Crystal record: Y2Ni2Ga2C (C2/m)

This crystal was built from Y2Co2Ga2C (C2/m; itself a constructed crystal) by replacing Co by Ni.

The geometry is from r2SCAN (VASP, 520 eV cutoff) under symmetry constraints. Values from PBEsol (VASP) and SOGGA (VASP) follow a separate relaxation.

Computing times, on virtual CPUs of a shared Intel Xeon server
Method | k-points | One run
r2SCAN (VASP) | 11×11×7 | 13 min on 16 CPUs
PBEsol (VASP) | 11×11×7 | 3.3 min on 12 CPUs
SOGGA (VASP) | 11×11×7 | 2.3 min on 16 CPUs
One run is the wall time to compute the 7-atom cell from scratch, at fixed geometry with those k-points, plus any analysis of its bands, orbitals and charges, which differs between methods.

The properties listed below are for a state with no moment on Ni. The formation energy's elemental references include diamond-cubic C. SOGGA is a GGA for solids, which keeps the gradient expansion to second order. The density of states is a broadened average over interpolated bands, and can be 20% or more from the value at the Fermi level itself.

The crystal is monoclinic (C2/m). Its primitive cell in POSCAR format:
Y2Ni2Ga2C
1.0
4.3529 3.6435 -2.0119
4.3529 3.6435 2.0119
-0.2158 -6.8451 0
C Ni Ga Y
1 2 2 2
Direct
0 0 0
0.1967 0.1967 0.1344
0.8033 0.8033 0.8656
0.1662 0.1662 0.7405
0.8338 0.8338 0.2595
0.4475 0.4475 0.7081
0.5525 0.5525 0.2919

Property | r2SCAN | PBEsol | SOGGA
Formation energy (eV/atom) | −0.605 | −0.555 | −0.543
Volume per atom (Å³) | 16.68 | 16.24 | 16.09
Density of states at E_F (states/eV per atom) | 0.49 | 0.56 | 0.56

It has no band gap in r2SCAN, and the states at the Fermi level are mainly Ni d and Y d. The machine-learned potential SevenNet-0 has no result, as it relaxes the crystal to another structure.